Relaxed surfaces of TmGaO3 (P63cm)

Miller indices refer to the conventional cell with roughly a = 6.0 Å, c = 11.6 Å. A slab's termination, or an adsorbate's site, needn't be the most stable one. Unless it was free, the lattice is the bulk crystal's, which may come from another functional.

A (11-20) slab (24 Ga, 72 O and 24 Tm atoms), relaxed in r2SCAN:
120
Lattice="10.3103 0 0 0 11.5606 0 0 0 26.5457" pbc="T T F"
O 0 1.678 7.639
O 3.54 1.808 7.82
O 6.77 1.808 7.82
O 3.329 9.802 7.771
O 6.981 9.802 7.771
O 0 9.681 7.901
Ga 3.434 0.019 8.111
Ga 6.876 0.019 8.111
Ga 0 11.467 8.097
Tm 1.686 2.553 8.822
Tm 8.624 2.553 8.822
Tm 5.155 3.082 8.808
Tm 1.752 8.511 8.818
Tm 8.558 8.511 8.818
O 1.72 6.153 8.916
O 8.591 6.153 8.916
Tm 5.155 9.068 8.864
O 1.714 0.193 9.008
O 8.596 0.193 9.008
O 5.155 5.352 8.96
O 5.155 11.351 9.025
O 0 3.858 9.537
Ga 0 5.816 9.676
Ga 3.43 5.762 9.691
Ga 6.88 5.762 9.691
O 3.647 7.721 9.664
O 6.664 7.721 9.664
O 3.219 3.818 9.785
O 7.091 3.818 9.785
O 0 7.797 9.921
O 5.155 1.932 10.647
O 1.887 9.655 10.723
O 8.424 9.655 10.723
Ga 5.155 0.017 10.949
O 1.559 1.892 10.897
O 8.751 1.892 10.897
Ga 1.727 11.54 10.93
Ga 8.583 11.54 10.93
O 5.155 9.683 10.998
O 0 5.529 11.712
O 3.433 5.987 11.726
O 6.878 5.987 11.726
O 3.437 0.249 11.842
O 6.873 0.249 11.842
Tm 3.42 2.748 11.775
Tm 6.89 2.748 11.775
Tm 0 3.212 11.761
Tm 3.449 8.421 11.769
Tm 6.862 8.421 11.769
Tm 0 8.921 11.775
O 0 11.254 11.833
O 5.155 3.903 12.593
Ga 1.717 5.79 12.698
Ga 5.155 5.77 12.692
Ga 8.593 5.79 12.698
O 1.583 7.677 12.697
O 8.728 7.677 12.697
O 1.842 3.916 12.866
O 8.468 3.916 12.866
O 5.155 7.646 12.961
O 0 1.866 13.585
O 3.313 9.696 13.68
O 6.997 9.696 13.68
Ga 3.438 0.01 13.848
Ga 6.872 0.01 13.848
O 3.573 1.897 13.849
O 6.738 1.897 13.849
Ga 0 11.55 13.854
O 0 9.684 13.952
O 5.155 5.474 14.713
O 1.718 6.03 14.704
O 8.592 6.03 14.704
O 1.723 0.207 14.82
O 8.588 0.207 14.82
Tm 1.706 2.641 14.776
Tm 8.604 2.641 14.776
Tm 5.155 3.141 14.77
Tm 1.735 8.529 14.771
Tm 8.575 8.529 14.771
Tm 5.155 8.992 14.785
O 5.155 11.309 14.833
O 0 3.902 15.548
Ga 0 5.797 15.597
Ga 3.428 5.76 15.616
Ga 6.882 5.76 15.616
O 3.596 7.672 15.649
O 6.714 7.672 15.649
O 3.269 3.874 15.822
O 7.042 3.874 15.822
O 0 7.712 15.899
O 5.155 2.016 16.625
O 1.936 9.598 16.76
O 8.374 9.598 16.76
Ga 5.155 0.036 16.869
O 1.508 1.94 16.882
O 8.802 1.94 16.882
Ga 1.725 11.542 16.855
Ga 8.585 11.542 16.855
O 5.155 9.639 17.009
O 0 5.571 17.52
O 3.441 5.973 17.538
O 6.869 5.973 17.538
O 3.436 0.373 17.63
O 6.875 0.373 17.63
O 0 11.132 17.585
Tm 3.403 2.731 17.728
Tm 6.907 2.731 17.728
Tm 0 3.287 17.681
Tm 3.469 8.333 17.723
Tm 6.841 8.333 17.723
Tm 0 8.862 17.738
Ga 5.155 5.687 18.449
Ga 1.721 5.799 18.435
Ga 8.589 5.799 18.435
O 5.155 3.9 18.645
O 1.615 7.588 18.726
O 8.695 7.588 18.726
O 1.826 4.022 18.775
O 8.484 4.022 18.775
O 5.155 7.459 18.906

A (0001) slab (6 Ga, 18 O and 6 Tm atoms), relaxed in r2SCAN with the first 12 atoms held:
30
Lattice="5.9526 0 0 -2.9763 5.1551 0 0 0 25.1999" pbc="T T F"
O 0 0 11.269
Ga 3.964 0 11.54
Ga 0.995 1.723 11.54
Ga -1.982 3.433 11.54
O 2.976 1.718 11.77
O 0 3.437 11.77
O 4.135 0 13.43
O 0.909 1.574 13.43
O -2.067 3.581 13.43
Tm 2.976 1.718 14.23
Tm 0 3.437 14.23
Tm 0 0 14.717
O 1.894 0 7.706
O -0.947 1.641 7.706
O 2.029 3.515 7.706
Tm 2.976 1.718 8.412
Tm 0 3.437 8.412
Tm 0 0 8.763
O 3.801 0 9.709
O 1.076 1.863 9.709
O -1.9 3.292 9.709
O 2.115 0 15.527
O -1.057 1.831 15.527
O 1.919 3.324 15.527
Ga 2.049 0 17.371
Ga -1.025 1.775 17.371
Ga 1.952 3.38 17.371
O 0 0 17.522
O 2.976 1.718 17.805
O 0 3.437 17.805

A (10-12) slab (18 Ga, 54 O and 18 Tm atoms), relaxed in r2SCAN with the first 36 atoms held:
90
Lattice="5.9526 0 0 0 15.4903 0 0 0 26.7854" pbc="T T F"
Ga 0.987 0.879 11.358
O 3.885 3.338 11.441
Ga 1.989 8.624 11.358
O 5.044 11.083 11.441
O 4.879 5.986 11.497
O 4.05 13.731 11.497
Tm 0 4.031 11.866
Tm 2.976 11.776 11.866
O 1.158 2.29 12.616
O 1.902 5.031 12.568
Ga 4.958 7.478 12.643
O 1.818 10.035 12.616
O 1.074 12.776 12.568
Ga 3.971 15.223 12.643
O 2.976 7.652 12.793
O 0 15.397 12.793
Tm 2.976 3.25 13.472
Tm 0 10.995 13.472
O 3.885 1.242 13.791
O 5.044 8.987 13.791
Ga 1.982 6.34 13.919
Ga 0.995 14.085 13.919
O 5.124 3.793 13.956
O 3.805 11.538 13.956
O 0 6.508 14.075
O 2.976 14.253 14.075
Tm 0 1.743 14.431
Tm 2.976 9.488 14.431
O 2.976 4.991 15.025
O 0 12.736 15.025
Ga 4.965 5.193 15.205
Ga 3.964 12.938 15.205
O 1.902 2.555 15.345
O 2.067 7.652 15.288
O 1.074 10.3 15.345
O 0.909 15.397 15.288
O 0.522 2.028 7.482
O 2.455 9.773 7.482
Tm 5.743 0.259 8.345
Tm 3.186 8.004 8.345
O 4.032 6.014 8.73
O 4.897 13.759 8.73
O 3.806 0.738 8.791
Ga 1.014 3.066 8.804
O 5.123 8.483 8.791
Ga 1.962 10.811 8.804
O 2.788 3.262 9.172
O 0.189 11.007 9.172
Tm 5.827 6.661 9.681
Tm 3.102 14.406 9.681
O 0.723 4.64 9.807
O 2.253 12.385 9.807
O 2.026 7.23 10.037
O 0.95 14.975 10.037
Ga 3.818 2.039 10.094
Ga 5.111 9.784 10.094
O 5.883 1.986 10.218
O 3.046 9.731 10.218
Tm 2.958 5.133 10.328
Tm 0.018 12.878 10.328
O 2.949 0.65 11.301
O 0.027 8.395 11.301
Tm 3.027 0.589 15.66
Tm 5.902 8.334 15.66
O 4.845 1.61 16.442
O 4.084 9.355 16.442
Ga 2.024 4.093 16.462
O 0.061 4.234 16.538
O 4.77 6.575 16.543
Ga 0.952 11.839 16.462
O 2.916 11.979 16.538
O 4.159 14.32 16.543
Tm 2.929 7.495 17.224
Tm 0.047 15.24 17.224
O 2.108 5.576 17.634
O 0.869 13.322 17.634
O 2.3 0.191 17.932
Ga 4.921 2.876 17.886
O 2.923 3.037 17.907
O 0.676 7.936 17.932
Ga 4.008 10.621 17.886
O 0.054 10.782 17.907
Tm 0.083 5.763 18.144
Tm 2.893 13.508 18.144
Ga 1.813 1.813 18.53
Ga 1.164 9.558 18.53
O 0.08 1.492 18.737
O 2.897 9.237 18.737
O 5.221 4.165 19.117
O 3.708 11.911 19.117
